Relaxed surfaces of KNaBaSrIr6Ge6 (P4mm)

Miller indices refer to the conventional cell with roughly a = 4.2 Å, c = 19.2 Å. A slab's termination, or an adsorbate's site, needn't be the most stable one. Unless it was free, the lattice is the bulk crystal's, which may come from another functional.

A (001) slab (1 Ba, 6 Ge, 6 Ir, 1 K, 1 Na and 1 Sr atoms), relaxed in r2SCAN with the first 6 atoms held:
16
Lattice="4.1869 0 0 0 4.1869 0 0 0 32.3857" pbc="T T F"
Sr 0 0 12.881
Ge 2.093 2.093 14.324
Ir 2.093 0 15.588
Ir 0 2.093 15.588
Ge 0 0 16.866
Ba 2.093 2.093 18.647
Na 2.093 2.093 7.906
Ge 0 0 8.845
Ir 2.093 0 10.182
Ir 0 2.093 10.182
Ge 2.093 2.093 11.444
Ge 0 0 20.399
Ir 2.093 0 21.647
Ir 0 2.093 21.647
Ge 2.093 2.093 22.956
K 0 0 24.503
